Relaxed structures from a DFT study of interstitial H near the interface of SiO2 on Si0.75Ge0.25(001) strained to Si

They can include metastable forms and reference structures, such as a clean host or a free molecule. Learned potentials proposed many of the starting structures, and made any amorphous part.

A periodic cell (Ge20H7O69Si113, charge -1), relaxed in r2SCAN:
209
Lattice="10.8886 0 0 0 10.8886 0 0.5327 0.1803 30.2467" pbc="T T T"
O 2.81 8.173 0.175
O 8.257 2.725 0.337
Si 1.23 1.203 0.614
Si 4.414 4.129 0.594
Si 1.635 7.087 0.588
Si 3.926 9.297 0.638
Si 7.215 1.539 0.791
Si 9.405 3.801 0.815
Si 7.429 7.352 0.782
Si 9.121 9.063 0.755
Si 2.821 5.417 1.828
Si 2.787 0.025 1.942
Si 5.638 2.756 2.047
Si 8.296 5.513 1.995
Si 0.078 8.181 1.975
Si 5.568 8.193 1.957
Si 0.055 2.603 2.094
Si 8.288 10.83 2.095
Si 4.173 1.389 3.309
Si 1.498 4.053 3.278
Si 4.188 6.77 3.263
Si 1.451 9.543 3.336
Si 6.967 4.131 3.396
Si 9.685 6.793 3.387
Si 6.845 9.542 3.412
Si 9.621 1.29 3.477
Si 2.854 2.752 4.7
Ge 0.137 5.387 4.741
Ge 5.516 5.438 4.744
Si 2.855 8.169 4.651
Si 8.286 8.181 4.717
Si 8.305 2.747 4.759
Ge 0.109 10.827 4.823
Ge 5.487 10.906 4.774
Ge 1.502 1.392 6.146
Si 4.171 4.071 6.15
Ge 1.52 6.823 6.119
Ge 6.929 6.833 6.144
Si 4.141 9.498 6.136
Ge 6.918 1.404 6.158
Si 9.651 4.051 6.168
Si 9.599 9.483 6.183
Si 5.538 2.754 7.538
Si 2.854 5.443 7.537
Si 8.294 5.426 7.514
Si 5.53 8.192 7.525
Si 10.992 8.152 7.52
Si 2.832 10.873 7.527
Si 8.277 10.886 7.54
Si 10.999 2.722 7.554
Si 4.174 1.382 8.865
Si 9.621 1.369 8.914
Si 1.498 4.069 8.891
Si 6.937 4.083 8.893
Si 4.19 6.83 8.906
Si 9.638 6.793 8.875
Si 1.466 9.512 8.882
Si 6.903 9.535 8.891
Si 8.284 8.165 10.218
Si 2.871 2.742 10.267
Si 8.286 2.749 10.291
Ge 5.562 5.441 10.287
Ge 10.99 5.407 10.269
Si 2.838 8.201 10.274
Ge 5.513 10.913 10.267
Ge 10.983 10.86 10.292
Si 9.584 9.476 11.646
Ge 1.52 1.375 11.678
Ge 6.877 1.421 11.703
Si 4.206 4.073 11.693
Si 9.642 4.069 11.704
Ge 1.499 6.795 11.674
Ge 6.964 6.836 11.696
Si 4.152 9.573 11.681
Si 11.027 2.726 13.049
Si 10.926 8.109 13.012
Si 5.545 8.246 12.998
Si 8.215 10.833 12.987
Si 2.898 5.437 13.071
Si 8.323 5.438 13.099
Si 2.846 10.911 13.136
Si 5.523 2.79 13.164
Si 9.596 1.297 14.256
Si 1.407 9.44 14.321
Si 1.539 4.064 14.415
Si 4.253 6.899 14.37
Si 6.871 9.54 14.429
Si 6.963 4.144 14.506
Si 9.635 6.807 14.504
Si 4.168 1.431 14.565
Si 10.884 10.76 15.595
Si 8.367 2.665 15.707
Si 2.798 8.173 15.709
Ge 11.08 5.421 15.828
Ge 5.754 5.755 15.837
Si 8.263 8.233 15.805
Ge 5.572 10.934 15.906
Si 3.001 2.977 15.957
O 1.057 0.892 16.318
Si 10.071 3.623 16.994
Si 4.191 4.614 17.075
Si 1.803 6.593 17.134
Si 3.952 9.633 17.099
Si 9.41 9.767 17.107
Si 7.291 1.178 17.159
Si 0.791 2.002 17.473
O 2.299 2.627 17.46
Ge 6.923 7.2 17.49
O 3.015 5.617 17.652
O 8.359 10.918 17.651
H 3.017 10.563 17.792
O 5.018 3.987 18.325
H 9.645 4.001 18.353
O 1.099 7.24 18.449
O 9.991 8.991 18.43
O 6.805 2.033 18.461
Si 5.344 8.598 18.615
O 11.166 1.203 18.784
Si 6.327 3.446 19.095
O 7.557 4.511 19.096
O 9.585 6.451 19.193
Si 10.632 7.704 19.196
Si 8.001 6.064 19.365
O 5.974 9.877 19.449
O 4.744 7.572 19.75
Si 10.926 1.24 20.39
O 5.863 3.212 20.602
O 11.045 8.165 20.685
O 9.35 1.184 20.803
O 4.72 0.868 20.947
O 0.7 2.619 20.869
O 7.696 6.371 20.933
Si 5.667 10.454 20.945
O 0.729 10.786 20.993
O 3.273 3.007 21.215
Si 4.743 2.409 21.447
Si 4.531 7.736 21.359
O 1.581 4.984 21.629
O 7.071 10.862 21.601
O 3.02 7.282 21.695
O 4.861 9.282 21.734
Si 10.978 9.454 21.673
Si 1.797 3.367 21.789
Si 8.615 0.258 21.94
O 9.405 9.73 21.955
O 5.511 6.793 22.207
Si 7.006 6.227 22.406
Si 2.344 6.081 22.548
O 6.935 4.689 22.904
O 5.248 2.569 22.967
O 0.879 9.17 23.042
O 1.542 2.81 23.273
O 3.494 5.236 23.309
O 8.725 0.954 23.373
O 7.759 7.146 23.499
O 1.395 6.699 23.684
Si 6.199 3.568 23.832
H 1.868 3.258 24.063
Si 0.747 8.075 24.234
O 10.095 7.766 24.486
O 7.258 2.689 24.632
Si 8.041 1.29 24.81
O 5.265 4.298 24.923
Si 3.873 5.094 24.873
Si 8.587 7.416 24.874
O 6.951 10.993 25.149
O 2.643 4.261 25.526
O 4.102 6.553 25.505
O 1.468 8.577 25.571
O 8.052 8.684 25.719
O 8.505 6.092 25.77
O 9.154 1.408 25.927
O 5.493 8.793 25.898
Si 6.846 9.683 26.095
H 2.783 10.534 26.443
O 0.746 2.657 26.515
O 9.459 3.799 26.612
Si 4.674 7.582 26.613
Si 1.995 3.564 26.859
Si 2.215 9.246 26.855
Si 10.097 2.192 27.052
Si 9.019 5.241 27.055
O 3.398 8.235 27.343
O 3.184 2.666 27.492
O 10.725 0.625 27.605
O 6.895 10.189 27.641
O 5.425 4.1 27.654
O 5.603 6.76 27.662
O 10.248 6.088 27.776
O 1.681 4.771 27.893
O 5.352 1.43 28.016
O 7.763 5.26 28.114
O 1.248 9.4 28.136
Si 4.592 2.835 28.229
Si 6.179 5.385 28.309
H 9.62 2.426 28.421
Si 6.148 0.22 28.732
Si 0.553 5.558 28.731
Si 11.091 10.496 28.737
O 9.87 9.632 29.42
O 1.344 6.728 29.531
H 7.692 7.299 29.592
O 5.11 10.169 29.556
O 7.213 0.907 29.732
H 2.323 2.275 29.841
O 4.369 3.166 29.811
O 10.775 4.538 29.794
O 5.826 5.353 29.914
O 0.856 0.266 30.097

A periodic cell (Ge20H7O69Si113, charge -1), relaxed in r2SCAN:
209
Lattice="10.8886 0 0 0 10.8886 0 0.5327 0.1803 30.2467" pbc="T T T"
O 2.831 8.156 0.164
O 8.275 2.737 0.26
Si 1.088 1.098 0.526
Si 4.36 4.118 0.627
Si 1.644 7.1 0.603
Si 3.923 9.299 0.64
Si 9.156 9.098 0.75
Si 7.237 1.562 0.766
Si 9.416 3.786 0.826
Si 7.449 7.378 0.805
Si 2.725 0.015 1.892
Si 2.793 5.415 1.857
Si 5.636 2.749 2.034
Si 8.291 5.506 1.986
Si 0.078 8.182 1.981
Si 5.567 8.196 1.962
Si 0.062 2.57 2.076
Si 8.288 10.842 2.086
Si 4.141 1.374 3.267
Si 1.471 4.038 3.282
Si 4.185 6.773 3.268
Si 1.453 9.534 3.339
Si 6.961 4.126 3.389
Si 9.681 6.785 3.381
Si 6.84 9.557 3.404
Si 9.618 1.29 3.476
Si 2.849 2.744 4.685
Ge 0.121 5.379 4.745
Ge 5.513 5.434 4.741
Si 2.851 8.165 4.658
Si 8.281 8.184 4.704
Si 8.298 2.743 4.757
Ge 0.103 10.82 4.818
Ge 5.462 10.908 4.756
Ge 1.499 1.386 6.138
Ge 6.903 1.398 6.146
Si 4.166 4.063 6.141
Ge 1.513 6.814 6.117
Ge 6.928 6.833 6.136
Si 4.137 9.496 6.135
Si 9.64 4.045 6.171
Si 9.595 9.476 6.178
Si 10.997 2.716 7.55
Si 5.534 2.75 7.534
Si 2.851 5.435 7.531
Si 8.289 5.425 7.513
Si 10.989 8.146 7.518
Si 5.53 8.189 7.521
Si 2.828 10.87 7.525
Si 8.268 10.881 7.529
Si 4.172 1.377 8.863
Si 9.617 1.363 8.906
Si 1.496 4.062 8.888
Si 6.933 4.079 8.89
Si 4.189 6.824 8.9
Si 9.637 6.788 8.875
Si 1.463 9.507 8.879
Si 6.902 9.53 8.889
Si 8.284 8.161 10.217
Si 2.871 2.737 10.266
Si 8.286 2.745 10.286
Ge 5.56 5.437 10.285
Ge 10.991 5.402 10.267
Si 2.838 8.197 10.269
Ge 5.512 10.908 10.265
Ge 10.979 10.855 10.288
Si 9.585 9.471 11.646
Ge 1.52 1.369 11.674
Ge 6.88 1.416 11.7
Si 4.207 4.068 11.692
Si 9.643 4.063 11.702
Ge 1.502 6.792 11.671
Ge 6.965 6.83 11.694
Si 4.154 9.566 11.68
Si 11.031 2.721 13.047
Si 10.93 8.105 13.011
Si 5.549 8.24 12.998
Si 8.217 10.827 12.987
Si 2.902 5.435 13.069
Si 8.326 5.434 13.097
Si 2.849 10.906 13.133
Si 5.529 2.786 13.162
Si 9.601 1.291 14.254
Si 1.412 9.434 14.321
Si 1.546 4.062 14.412
Si 4.26 6.891 14.374
Si 6.874 9.533 14.431
Si 6.969 4.14 14.508
Si 9.64 6.802 14.503
Si 4.176 1.424 14.56
Si 10.892 10.758 15.594
Si 8.373 2.658 15.707
Si 2.803 8.166 15.708
Ge 11.086 5.417 15.828
Ge 5.766 5.753 15.847
Si 8.271 8.229 15.808
Si 3.02 2.981 15.946
Ge 5.576 10.928 15.908
O 1.068 0.893 16.312
Si 10.077 3.618 16.994
Si 4.204 4.612 17.083
Si 1.81 6.586 17.133
Si 3.957 9.622 17.102
Si 9.417 9.765 17.106
Si 7.296 1.173 17.159
O 2.319 2.631 17.45
Si 0.813 2.007 17.462
Ge 6.939 7.197 17.505
O 3.022 5.612 17.657
O 8.366 10.915 17.657
H 3.024 10.547 17.803
O 5.019 3.988 18.347
H 9.646 3.989 18.354
O 9.998 8.987 18.43
O 6.807 2.028 18.462
O 1.109 7.236 18.451
Si 5.352 8.593 18.621
O 0.336 1.214 18.79
Si 6.327 3.433 19.11
O 7.555 4.502 19.132
O 9.6 6.444 19.202
Si 10.642 7.7 19.193
Si 8.017 6.052 19.386
O 5.955 9.888 19.456
O 4.774 7.564 19.769
Si 10.95 1.258 20.383
O 5.862 3.167 20.616
O 9.359 1.202 20.741
O 11.057 8.171 20.682
O 0.703 2.638 20.896
O 4.677 0.843 20.998
O 7.749 6.348 20.969
Si 5.662 10.454 20.956
O 0.727 10.802 21.011
O 3.278 3.023 21.246
Si 4.576 7.714 21.379
Si 4.735 2.392 21.474
O 7.065 10.923 21.578
O 1.587 5.011 21.671
O 3.053 7.3 21.719
Si 10.959 9.462 21.662
Si 1.8 3.39 21.811
O 4.933 9.251 21.772
Si 8.619 0.284 21.873
O 9.376 9.741 21.897
O 5.544 6.735 22.208
Si 7.034 6.157 22.423
Si 2.363 6.112 22.579
O 6.991 4.601 22.884
O 5.244 2.552 23
O 0.813 9.181 23.056
O 8.77 1.005 23.297
O 1.545 2.836 23.3
O 3.526 5.261 23.315
O 7.744 7.023 23.587
O 1.436 6.748 23.728
Si 6.229 3.529 23.848
H 1.92 3.275 24.071
Si 0.714 8.099 24.261
O 10.07 7.713 24.492
O 7.246 2.605 24.681
Si 8.137 1.253 24.763
O 5.344 4.359 24.914
Si 3.946 5.155 24.868
Si 8.609 7.26 24.942
O 7.214 10.854 25.157
O 2.733 4.312 25.532
O 4.122 6.621 25.493
O 1.357 8.67 25.604
O 9.35 1.495 25.783
O 8.67 5.857 25.755
O 8.012 8.43 25.887
O 5.502 8.845 25.924
H 2.925 10.569 26.07
Si 6.927 9.601 26.155
O 0.754 2.794 26.304
Si 4.611 7.675 26.625
Si 2.222 9.468 26.746
Si 2.028 3.626 26.82
Si 10.193 2.305 26.906
O 9.364 3.68 27.193
Si 8.974 5.242 27.225
O 3.327 8.378 27.284
H 10.072 10.228 27.257
O 3.133 2.665 27.491
O 5.341 4.135 27.676
O 5.454 6.821 27.724
O 6.916 10.214 27.654
O 1.634 4.802 27.847
O 10.205 6.096 27.876
O 5.324 1.448 28.023
O 1.392 10.018 27.996
O 7.636 5.387 28.116
O 10.473 1.415 28.206
Si 4.539 2.838 28.253
Si 6.047 5.446 28.344
Si 10.795 10.637 28.515
Si 6.139 0.236 28.738
Si 0.565 5.576 28.775
O 9.805 9.58 29.404
O 1.373 6.761 29.514
H 7.679 7.317 29.623
O 5.119 10.172 29.558
O 7.21 0.946 29.708
H 2.239 2.126 29.746
O 4.295 3.17 29.828
O 10.843 4.532 29.837
O 5.737 5.372 29.942
O 0.608 0.214 30.112

A periodic cell (Ge20H7O69Si113, net moment 1 μB), relaxed in r2SCAN:
209
Lattice="10.8886 0 0 0 10.8886 0 0.5327 0.1803 30.2467" pbc="T T T"
O 8.328 2.7 0.241
O 2.817 8.181 0.163
Si 4.411 4.12 0.644
Si 1.657 7.09 0.603
Si 3.941 9.298 0.639
Si 1.285 1.275 0.708
Si 9.144 9.104 0.736
Si 7.246 1.563 0.765
Si 9.446 3.771 0.825
Si 7.456 7.373 0.753
Si 2.818 5.412 1.854
Si 5.588 8.192 1.949
Si 2.832 0.034 1.965
Si 8.328 5.519 1.958
Si 0.095 8.201 1.961
Si 5.688 2.771 2.058
Si 8.293 10.846 2.091
Si 0.05 2.604 2.173
Si 4.218 1.4 3.322
Si 1.505 4.064 3.318
Si 4.21 6.769 3.266
Si 1.474 9.55 3.338
Si 7.008 4.15 3.397
Si 9.703 6.802 3.371
Si 6.858 9.546 3.408
Si 9.616 1.274 3.515
Si 2.88 2.755 4.709
Ge 5.541 5.441 4.746
Si 2.874 8.17 4.652
Si 8.302 8.182 4.708
Si 8.318 2.753 4.778
Ge 0.144 5.408 4.756
Ge 0.129 10.817 4.836
Ge 5.513 10.908 4.786
Ge 1.523 1.391 6.148
Ge 1.54 6.831 6.127
Ge 6.95 6.837 6.145
Si 4.158 9.498 6.138
Ge 6.935 1.407 6.173
Si 4.196 4.073 6.155
Si 9.668 4.057 6.177
Si 9.615 9.473 6.187
Si 5.553 2.753 7.548
Si 2.874 5.443 7.537
Si 8.309 5.427 7.519
Si 5.548 8.192 7.526
Si 11.009 8.15 7.529
Si 2.848 10.87 7.53
Si 8.297 10.883 7.542
Si 11.02 2.723 7.555
Si 4.189 1.377 8.87
Si 9.642 1.367 8.914
Si 1.519 4.066 8.892
Si 6.954 4.081 8.898
Si 4.209 6.827 8.907
Si 9.656 6.788 8.88
Si 1.482 9.511 8.886
Si 6.92 9.533 8.892
Si 8.299 8.16 10.217
Si 2.886 2.736 10.269
Si 8.304 2.743 10.29
Ge 5.577 5.436 10.289
Ge 11.008 5.4 10.27
Si 2.854 8.197 10.273
Ge 5.529 10.907 10.268
Ge 10.999 10.857 10.294
Si 9.599 9.47 11.644
Ge 1.537 1.369 11.678
Ge 6.895 1.414 11.701
Si 4.223 4.065 11.692
Si 9.66 4.061 11.704
Ge 1.517 6.79 11.672
Ge 6.981 6.83 11.696
Si 4.169 9.564 11.682
Si 11.043 2.716 13.048
Si 10.94 8.101 13.006
Si 5.561 8.234 12.997
Si 8.227 10.821 12.985
Si 2.915 5.43 13.067
Si 8.339 5.429 13.096
Si 2.862 10.902 13.134
Si 5.54 2.78 13.161
Si 9.609 1.286 14.249
Si 1.422 9.429 14.313
Si 1.559 4.055 14.408
Si 4.272 6.884 14.371
Si 6.883 9.527 14.429
Si 6.98 4.133 14.503
Si 9.651 6.799 14.499
Si 4.188 1.418 14.561
Si 10.901 10.751 15.586
Si 8.378 2.649 15.7
Si 2.808 8.157 15.697
Ge 11.094 5.41 15.818
Ge 5.774 5.74 15.843
Si 8.276 8.22 15.804
Si 3.03 2.973 15.945
Ge 5.582 10.917 15.907
O 1.077 0.891 16.293
Si 10.08 3.616 16.982
Si 4.213 4.602 17.083
Si 1.819 6.574 17.12
Si 3.957 9.611 17.093
Si 9.423 9.757 17.097
Si 7.303 1.162 17.153
Si 0.814 2.005 17.441
O 2.322 2.623 17.446
Ge 6.941 7.184 17.499
O 3.032 5.606 17.65
O 8.373 10.905 17.653
H 3.025 10.536 17.797
H 9.649 3.982 18.343
O 5.023 3.981 18.352
O 1.112 7.22 18.436
O 10 8.972 18.42
O 6.811 2.016 18.456
Si 5.341 8.569 18.61
O 11.208 1.205 18.759
Si 6.327 3.415 19.111
O 7.553 4.485 19.15
O 9.599 6.422 19.188
Si 10.64 7.678 19.169
Si 8.016 6.038 19.378
O 5.933 9.866 19.451
O 4.763 7.538 19.761
Si 10.927 1.243 20.347
O 5.856 3.126 20.613
O 9.337 1.185 20.711
O 11.053 8.142 20.662
O 0.676 2.617 20.879
O 4.654 0.808 21.017
O 7.752 6.351 20.964
Si 5.641 10.423 20.95
O 0.71 10.787 20.97
O 3.264 2.991 21.23
Si 4.567 7.682 21.368
Si 4.72 2.364 21.466
O 1.59 4.981 21.624
Si 10.943 9.447 21.612
O 7.044 10.9 21.566
O 3.042 7.28 21.721
Si 8.6 0.26 21.834
Si 1.785 3.361 21.78
O 4.931 9.213 21.774
O 9.361 9.72 21.86
O 5.527 6.689 22.198
Si 7.026 6.132 22.403
Si 2.333 6.083 22.548
O 7.004 4.572 22.858
O 5.212 2.554 23
O 0.798 9.174 23.011
O 8.743 0.974 23.267
O 1.522 2.831 23.281
O 3.479 5.254 23.337
O 7.714 6.989 23.596
O 1.344 6.699 23.66
Si 6.219 3.524 23.824
H 1.985 3.228 24.026
Si 0.675 8.072 24.183
O 10.027 7.766 24.487
Si 8.101 1.222 24.72
O 7.224 2.582 24.665
O 5.363 4.394 24.891
Si 3.932 5.133 24.874
Si 8.588 7.243 24.934
O 7.191 10.821 25.145
O 2.774 4.207 25.538
O 4.04 6.592 25.547
O 1.376 8.62 25.513
O 9.345 1.45 25.727
O 8.728 5.839 25.746
O 7.963 8.39 25.901
O 5.444 8.838 25.948
Si 6.884 9.575 26.148
H 2.835 10.607 26.092
O 0.779 2.685 26.353
Si 4.547 7.668 26.648
Si 2.152 9.444 26.667
Si 2.03 3.585 26.83
Si 10.178 2.247 26.851
O 9.419 3.647 27.192
Si 8.976 5.211 27.218
O 3.258 8.409 27.294
H 7.452 2.302 27.418
O 3.086 2.643 27.6
O 6.922 10.204 27.647
O 5.279 4.138 27.661
O 5.405 6.825 27.746
O 1.594 4.814 27.774
O 1.093 9.962 27.779
O 10.162 6.07 27.945
O 5.292 1.416 28.006
O 7.599 5.338 28.047
O 10.364 1.207 28.089
Si 4.539 2.821 28.273
Si 6.018 5.436 28.324
Si 6.136 0.228 28.729
Si 0.568 5.548 28.779
Si 11.023 10.781 28.793
O 9.908 9.766 29.404
O 1.384 6.735 29.511
O 5.114 10.156 29.539
H 7.697 7.32 29.566
O 7.191 0.941 29.716
O 10.916 4.457 29.835
O 4.406 3.13 29.859
O 5.765 5.369 29.931
H 2.337 2.407 29.971
O 0.958 0.347 30.103

A periodic cell (Ge20H7O69Si113, charge +1), relaxed in r2SCAN:
209
Lattice="10.8886 0 0 0 10.8886 0 0.5327 0.1803 30.2467" pbc="T T T"
O 2.866 8.231 0.129
O 8.381 2.716 0.27
Si 4.408 4.166 0.628
Si 1.702 7.127 0.569
Si 1.292 1.294 0.7
Si 3.975 9.331 0.69
Si 7.46 7.379 0.766
Si 9.161 9.088 0.759
Si 7.321 1.616 0.863
Si 9.494 3.815 0.861
Si 2.829 5.445 1.852
Si 2.819 0.044 1.978
Si 5.654 2.78 2.04
Si 8.336 5.533 1.974
Si 0.128 8.2 1.956
Si 5.603 8.195 1.977
Si 8.316 10.828 2.122
Si 0.081 2.618 2.188
Si 4.216 1.396 3.332
Si 1.528 4.086 3.325
Si 4.218 6.776 3.281
Si 7.021 4.139 3.39
Si 9.723 6.811 3.377
Si 1.479 9.549 3.352
Si 6.861 9.549 3.437
Si 9.637 1.29 3.527
Si 2.893 2.769 4.717
Ge 5.547 5.432 4.746
Si 2.882 8.174 4.667
Si 8.322 8.188 4.72
Ge 5.517 0.029 4.803
Si 8.323 2.754 4.788
Ge 0.157 5.416 4.766
Ge 0.136 10.818 4.848
Ge 1.548 6.837 6.141
Ge 6.962 6.833 6.143
Si 4.163 9.502 6.15
Ge 1.533 1.399 6.151
Ge 6.942 1.413 6.187
Si 4.206 4.076 6.17
Si 9.676 4.063 6.182
Si 9.623 9.479 6.204
Si 2.881 5.447 7.548
Si 8.316 5.429 7.527
Si 5.556 8.189 7.527
Si 11.016 8.155 7.542
Si 2.853 10.876 7.538
Si 0.137 2.726 7.559
Si 5.56 2.757 7.563
Si 8.303 10.886 7.555
Si 4.194 1.38 8.879
Si 9.649 1.371 8.922
Si 1.523 4.069 8.898
Si 6.961 4.086 8.908
Si 4.217 6.831 8.915
Si 9.662 6.791 8.889
Si 1.487 9.517 8.896
Si 6.924 9.532 8.898
Si 8.303 8.161 10.225
Si 2.889 2.738 10.277
Si 8.309 2.746 10.298
Ge 5.582 5.439 10.298
Ge 11.012 5.401 10.277
Si 2.86 8.2 10.28
Ge 5.532 10.906 10.274
Ge 11.003 10.861 10.303
Ge 1.54 1.372 11.687
Ge 6.898 1.415 11.705
Si 4.225 4.068 11.699
Si 9.663 4.063 11.711
Ge 1.521 6.792 11.677
Ge 6.984 6.832 11.705
Si 9.601 9.473 11.65
Si 4.172 9.566 11.689
Si 10.942 8.102 13.009
Si 5.561 8.235 13.004
Si 8.227 10.822 12.99
Si 11.043 2.717 13.056
Si 2.917 5.432 13.072
Si 8.341 5.43 13.102
Si 2.864 10.903 13.14
Si 5.542 2.78 13.165
Si 9.606 1.288 14.255
Si 1.423 9.429 14.318
Si 1.559 4.058 14.412
Si 4.271 6.886 14.377
Si 6.883 9.528 14.434
Si 6.98 4.134 14.508
Si 9.652 6.801 14.503
Si 4.19 1.419 14.564
Si 10.9 10.751 15.587
Si 8.375 2.651 15.708
Si 2.806 8.158 15.705
Ge 11.095 5.412 15.82
Ge 5.771 5.739 15.845
Si 8.277 8.22 15.806
Si 3.03 2.974 15.947
Ge 5.581 10.916 15.911
O 1.079 0.896 16.283
Si 10.08 3.62 16.983
Si 4.209 4.603 17.087
Si 1.816 6.575 17.128
Si 3.956 9.613 17.099
Si 9.422 9.758 17.101
Si 7.299 1.16 17.159
Si 0.814 2.007 17.434
O 2.322 2.623 17.446
Ge 6.94 7.18 17.498
O 3.03 5.607 17.655
O 8.371 10.904 17.656
H 3.025 10.538 17.804
H 9.656 3.986 18.346
O 5.017 3.977 18.354
O 1.106 7.215 18.446
O 9.995 8.969 18.423
O 6.799 2.004 18.464
Si 5.342 8.566 18.612
O 11.2 1.201 18.746
Si 6.319 3.407 19.112
O 7.55 4.471 19.146
O 9.59 6.42 19.198
Si 10.632 7.674 19.173
Si 8.008 6.026 19.372
O 5.937 9.861 19.456
O 4.765 7.536 19.765
Si 10.909 1.249 20.33
O 5.841 3.126 20.617
O 9.318 1.192 20.691
O 11.037 8.146 20.669
O 0.651 2.627 20.863
Si 5.628 10.426 20.946
O 4.632 0.806 21.002
O 7.726 6.327 20.959
O 0.69 10.797 20.966
O 3.241 2.993 21.223
Si 4.559 7.686 21.369
Si 4.696 2.36 21.453
O 1.573 4.988 21.614
Si 10.923 9.459 21.604
O 7.022 10.919 21.577
O 3.033 7.285 21.72
Si 8.583 0.274 21.817
Si 1.76 3.366 21.763
O 4.923 9.217 21.778
O 9.341 9.733 21.859
O 5.511 6.695 22.215
Si 7.004 6.117 22.395
Si 2.313 6.091 22.534
O 6.965 4.563 22.875
O 5.173 2.542 22.997
O 0.775 9.193 23.009
O 8.737 1.001 23.251
O 1.489 2.841 23.269
O 3.446 5.261 23.346
O 1.324 6.709 23.649
O 7.723 6.964 23.581
Si 6.171 3.513 23.825
H 1.971 3.237 24.002
Si 0.663 8.084 24.169
O 10.022 7.776 24.508
Si 8.073 1.227 24.691
O 7.172 2.568 24.679
O 5.307 4.37 24.902
Si 3.882 5.119 24.88
Si 8.589 7.217 24.915
O 7.18 10.804 25.107
O 2.71 4.185 25.532
O 1.376 8.632 25.5
O 3.987 6.564 25.592
O 9.291 1.455 25.74
O 8.739 5.818 25.739
O 7.933 8.354 25.885
O 5.41 8.836 25.908
Si 6.863 9.544 26.075
H 2.817 10.645 26.069
O 0.757 2.622 26.481
Si 4.514 7.678 26.639
Si 2.136 9.478 26.637
Si 10.114 2.239 26.874
Si 2.037 3.545 26.85
O 9.343 3.624 27.228
Si 8.982 5.215 27.218
O 3.249 8.463 27.291
O 3.159 2.614 27.554
O 6.91 10.186 27.594
O 5.312 4.198 27.65
O 1.058 10.023 27.734
O 1.649 4.765 27.826
O 5.402 6.882 27.753
O 10.212 6.039 27.912
O 5.44 1.515 28.037
O 10.16 1.165 28.132
O 7.62 5.412 28.062
Si 4.582 2.882 28.255
Si 6.035 5.501 28.324
Si 6.169 0.23 28.658
Si 0.611 5.553 28.778
Si 10.996 10.784 28.787
H 8.351 0.891 29.006
O 9.894 9.769 29.42
O 7.503 0.946 29.512
O 1.428 6.763 29.477
H 7.708 7.356 29.573
O 5.255 10.298 29.67
O 4.403 3.184 29.832
O 10.944 4.497 29.861
O 5.777 5.414 29.931
H 2.37 2.421 29.973
O 0.943 0.405 30.061
